Relaxed point defects in C3HB2N2 (P-3m1)

Each is one defect in a periodic cell, named by the atoms that it adds and removes. Nearby atoms may have rearranged, and its site needn't be the most stable one. Unless it was free, the lattice is the bulk crystal's, which may come from another functional.

One C vacancy (B100C149H50N100, charge +2), relaxed in r2SCAN+rVV10:
399
Lattice="12.5328 0 0 6.2664 10.8537 0 0 0 21.8607" pbc="T T T"
C 2.509 1.446 0.257
C 5.016 1.447 0.255
C 7.519 1.446 0.256
C 10.026 1.446 0.258
C 12.534 1.447 0.266
C 3.762 3.616 0.258
C 6.267 3.617 0.258
C 8.773 3.616 0.258
C 11.279 3.615 0.257
C 13.789 3.615 0.257
C 5.014 5.786 0.259
C 7.521 5.786 0.258
C 10.027 5.786 0.254
C 12.534 5.784 0.252
C 15.041 5.785 0.254
C 6.267 7.958 0.256
C 8.776 7.953 0.253
C 11.282 7.956 0.25
C 13.786 7.956 0.25
C 16.291 7.953 0.253
C 7.506 10.139 0.265
C 10.033 10.129 0.251
C 12.533 10.128 0.251
C 15.035 10.129 0.252
C 17.559 10.137 0.266
C 7.703 10.026 1.713
C 17.372 10.031 1.718
C 5.014 1.448 1.804
C 7.52 1.448 1.804
C 2.507 1.45 1.801
C 10.028 1.451 1.802
C 12.533 1.506 1.787
C 3.761 3.617 1.807
C 6.268 3.618 1.807
C 8.775 3.618 1.807
C 11.279 3.626 1.802
C 13.787 3.625 1.801
C 5.015 5.789 1.807
C 7.521 5.79 1.807
C 10.03 5.788 1.8
C 12.533 5.787 1.799
C 15.036 5.788 1.799
C 8.8 7.949 1.791
C 16.269 7.95 1.791
C 6.268 7.96 1.799
C 11.287 7.953 1.796
C 13.78 7.953 1.796
C 10.054 10.111 1.788
C 12.534 10.123 1.796
C 15.014 10.113 1.788
H 12.526 0.428 2.179
C 2.482 0.004 2.301
C 5.015 0.003 2.295
C 7.519 0.002 2.295
C 10.051 0.003 2.302
C 1.257 2.168 2.307
C 3.761 2.166 2.299
C 6.267 2.17 2.295
C 8.774 2.167 2.299
C 11.278 2.171 2.306
C 2.51 4.339 2.299
C 5.015 4.34 2.297
C 7.521 4.341 2.297
C 10.026 4.341 2.297
C 12.534 4.34 2.296
C 3.764 6.51 2.299
C 6.268 6.515 2.301
C 8.772 6.51 2.298
C 11.282 6.509 2.292
C 13.786 6.509 2.292
C 5.037 8.705 2.307
C 7.499 8.705 2.305
C 10.033 8.678 2.293
C 12.534 8.68 2.29
C 15.035 8.678 2.294
H 3.761 2.167 3.404
H 6.268 2.17 3.4
H 8.774 2.168 3.404
H 11.283 2.176 3.408
H 13.785 2.174 3.409
H 2.508 4.343 3.403
H 5.015 4.34 3.402
H 7.521 4.341 3.402
H 10.028 4.344 3.402
H 12.534 4.344 3.401
H 6.268 6.516 3.405
H 8.776 6.517 3.402
H 11.283 6.511 3.397
H 13.785 6.511 3.397
H 16.293 6.517 3.403
H 7.538 8.726 3.404
H 10.038 8.677 3.397
H 12.534 8.679 3.395
H 15.031 8.678 3.397
H 17.532 8.724 3.406
H 8.748 10.807 3.4
H 11.279 10.847 3.399
H 13.788 10.847 3.398
H 16.317 10.809 3.401
N 1.263 0.725 5.969
N 3.77 0.724 5.991
N 6.276 0.724 6.003
N 8.782 0.724 5.992
N 11.289 0.725 5.969
B 2.517 1.449 6.001
B 5.023 1.449 6.015
B 7.529 1.449 6.015
B 10.035 1.449 6.001
B 12.542 1.449 5.987
N 2.516 2.895 5.998
N 5.023 2.895 6.007
N 7.529 2.895 6.007
N 10.036 2.895 5.998
N 12.542 2.895 5.99
B 3.77 3.618 6.017
B 6.276 3.618 6.021
B 8.782 3.619 6.018
B 11.289 3.619 6.012
B 13.796 3.619 6.012
N 3.769 5.066 6.006
N 6.276 5.066 6.006
N 8.783 5.066 6.007
N 11.289 5.066 6.007
N 13.796 5.066 6.007
B 5.023 5.788 6.015
B 7.529 5.788 6.016
B 10.036 5.789 6.019
B 12.542 5.789 6.02
B 15.049 5.789 6.019
N 5.023 7.236 5.991
N 7.529 7.236 5.99
N 10.036 7.236 6.002
N 12.542 7.237 6.008
N 15.049 7.236 6.002
B 6.276 7.959 5.997
B 8.783 7.959 6.005
B 11.29 7.959 6.017
B 13.795 7.959 6.017
B 16.302 7.959 6.005
N 6.276 9.407 5.965
N 8.783 9.407 5.977
N 11.29 9.407 6
N 13.796 9.407 6
N 16.302 9.407 5.978
B 7.529 10.132 5.986
B 10.037 10.131 6.005
B 12.542 10.131 6.016
B 15.048 10.131 6.005
B 17.556 10.132 5.986
B 1.24 0.728 9.279
B 3.747 0.728 9.283
B 6.253 0.728 9.285
B 8.76 0.728 9.283
B 11.266 0.728 9.279
N 2.493 1.451 9.275
N 5 1.451 9.279
N 7.506 1.451 9.279
N 10.013 1.451 9.275
N 12.52 1.451 9.273
B 2.493 2.899 9.283
B 5 2.899 9.286
B 7.506 2.899 9.286
B 10.013 2.899 9.284
B 12.52 2.899 9.282
N 3.747 3.622 9.28
N 6.253 3.622 9.281
N 8.76 3.622 9.28
N 11.266 3.622 9.279
N 13.773 3.622 9.278
B 3.747 5.069 9.286
B 6.253 5.069 9.286
B 8.76 5.069 9.286
B 11.266 5.069 9.287
B 13.773 5.069 9.286
N 5 5.793 9.279
N 7.506 5.793 9.279
N 10.013 5.793 9.281
N 12.519 5.793 9.282
N 15.026 5.793 9.28
B 5 7.24 9.283
B 7.506 7.24 9.283
B 10.013 7.24 9.286
B 12.519 7.24 9.288
B 15.026 7.24 9.285
N 6.253 7.964 9.274
N 8.76 7.964 9.276
N 11.266 7.964 9.281
N 13.773 7.964 9.281
N 16.279 7.964 9.276
B 6.253 9.411 9.279
B 8.76 9.411 9.281
B 11.266 9.411 9.285
B 13.773 9.411 9.285
B 16.279 9.411 9.281
N 7.506 10.134 9.271
N 10.013 10.134 9.276
N 12.519 10.134 9.28
N 15.026 10.134 9.277
N 17.533 10.134 9.272
N 1.268 0.72 12.559
N 3.775 0.72 12.559
N 6.281 0.72 12.559
N 8.788 0.72 12.559
N 11.295 0.72 12.559
B 2.522 1.443 12.557
B 5.028 1.443 12.556
B 7.535 1.443 12.556
B 10.041 1.443 12.556
B 12.548 1.443 12.556
N 2.522 2.89 12.56
N 5.028 2.89 12.559
N 7.535 2.89 12.559
N 10.041 2.89 12.559
N 12.548 2.89 12.559
B 3.775 3.614 12.557
B 6.281 3.614 12.556
B 8.788 3.614 12.556
B 11.294 3.614 12.557
B 13.801 3.614 12.557
N 3.775 5.061 12.56
N 6.281 5.061 12.559
N 8.788 5.061 12.559
N 11.295 5.061 12.56
N 13.801 5.061 12.561
B 5.028 5.785 12.557
B 7.535 5.785 12.557
B 10.041 5.785 12.557
B 12.548 5.785 12.558
B 15.054 5.785 12.558
N 5.028 7.232 12.56
N 7.535 7.232 12.56
N 10.041 7.232 12.561
N 12.548 7.232 12.561
N 15.054 7.232 12.561
B 6.281 7.955 12.557
B 8.788 7.955 12.557
B 11.294 7.955 12.558
B 13.801 7.955 12.558
B 16.308 7.955 12.557
N 6.281 9.403 12.56
N 8.788 9.403 12.561
N 11.295 9.403 12.56
N 13.801 9.403 12.56
N 16.308 9.403 12.56
B 7.535 10.126 12.557
B 10.041 10.126 12.557
B 12.548 10.126 12.557
B 15.054 10.126 12.557
B 17.561 10.126 12.557
B 1.247 0.724 15.832
B 3.754 0.724 15.832
B 6.26 0.724 15.831
B 8.767 0.724 15.831
B 11.273 0.724 15.832
N 2.5 1.447 15.843
N 5.007 1.447 15.842
N 7.513 1.447 15.842
N 10.02 1.447 15.843
N 12.527 1.447 15.844
B 2.501 2.895 15.831
B 5.007 2.895 15.831
B 7.513 2.895 15.831
B 10.02 2.895 15.831
B 12.527 2.895 15.831
N 3.754 3.618 15.842
N 6.26 3.618 15.842
N 8.767 3.618 15.842
N 11.273 3.618 15.842
N 13.78 3.618 15.842
B 3.754 5.065 15.831
B 6.26 5.065 15.831
B 8.767 5.065 15.831
B 11.273 5.065 15.83
B 13.78 5.065 15.831
N 5.007 5.789 15.843
N 7.513 5.789 15.843
N 10.02 5.789 15.842
N 12.526 5.789 15.842
N 15.033 5.789 15.842
B 5.007 7.236 15.832
B 7.513 7.236 15.832
B 10.02 7.236 15.831
B 12.526 7.236 15.83
B 15.033 7.236 15.831
N 6.26 7.96 15.845
N 8.767 7.96 15.845
N 11.273 7.96 15.842
N 13.78 7.96 15.842
N 16.286 7.96 15.844
B 6.26 9.407 15.832
B 8.767 9.407 15.832
B 11.274 9.407 15.831
B 13.78 9.407 15.831
B 16.286 9.407 15.832
N 7.513 10.13 15.845
N 10.02 10.13 15.844
N 12.526 10.13 15.842
N 15.033 10.13 15.844
N 17.54 10.13 15.844
H 11.279 6.507 18.449
H 13.786 6.506 18.449
H 12.533 8.679 18.448
H 2.501 0.002 18.46
H 5.012 0.002 18.455
H 7.521 0.002 18.455
H 10.031 0.002 18.459
H 1.253 2.164 18.461
H 3.759 2.17 18.459
H 6.267 2.171 18.458
H 8.774 2.17 18.459
H 11.28 2.164 18.461
H 2.508 4.337 18.456
H 5.014 4.341 18.46
H 7.519 4.341 18.459
H 10.026 4.338 18.456
H 12.532 4.336 18.455
H 3.763 6.51 18.456
H 6.266 6.513 18.46
H 8.77 6.51 18.455
H 5.019 8.685 18.461
H 7.514 8.685 18.461
H 10.022 8.682 18.454
H 15.042 8.682 18.453
H 6.267 10.852 18.467
C 0 -0.001 19.57
C 2.507 0.001 19.563
C 5.014 0 19.559
C 7.519 0 19.559
C 10.027 0 19.563
C 1.254 2.17 19.565
C 3.761 2.17 19.563
C 6.267 2.171 19.562
C 8.773 2.171 19.563
C 11.28 2.17 19.565
C 2.507 4.339 19.561
C 5.013 4.341 19.564
C 7.52 4.341 19.564
C 10.026 4.34 19.56
C 12.533 4.341 19.559
C 3.76 6.51 19.56
C 6.266 6.511 19.565
C 8.773 6.51 19.559
C 11.281 6.509 19.553
C 13.784 6.508 19.553
C 5.014 8.681 19.564
C 7.519 8.681 19.564
C 10.03 8.679 19.557
C 12.533 8.679 19.551
C 15.036 8.679 19.557
C 11.28 5.063 20.05
C 13.787 5.063 20.049
C 10.029 7.232 20.046
C 12.533 7.233 20.046
C 15.038 7.232 20.046
C 8.772 9.406 20.048
C 11.282 9.403 20.045
C 13.785 9.403 20.045
C 16.293 9.406 20.048
C 1.254 0.723 20.057
C 3.761 0.722 20.051
C 6.267 0.722 20.05
C 8.773 0.722 20.051
C 11.28 0.723 20.057
C 2.507 2.893 20.053
C 5.014 2.893 20.053
C 7.52 2.893 20.053
C 10.026 2.893 20.053
C 12.533 2.893 20.053
C 3.759 5.063 20.052
C 6.267 5.064 20.053
C 8.775 5.063 20.052
C 5.012 7.234 20.053
C 7.522 7.234 20.052
C 6.266 9.406 20.057
C 1.258 0.731 21.605
C 3.764 0.726 21.598
C 6.267 0.724 21.598
C 8.769 0.726 21.598
C 11.275 0.731 21.605
C 2.51 2.895 21.601
C 5.014 2.895 21.601
C 7.52 2.895 21.601
C 10.023 2.896 21.6
C 12.533 2.904 21.597
C 3.762 5.062 21.601
C 6.267 5.064 21.602
C 8.772 5.063 21.6
C 11.279 5.064 21.596
C 13.786 5.064 21.596
C 5.014 7.23 21.6
C 7.52 7.23 21.6
C 10.034 7.229 21.592
C 12.533 7.231 21.592
C 15.032 7.229 21.592
C 6.267 9.396 21.605
C 8.806 9.388 21.589
C 11.287 9.402 21.591
C 13.78 9.402 21.591
C 16.262 9.389 21.588
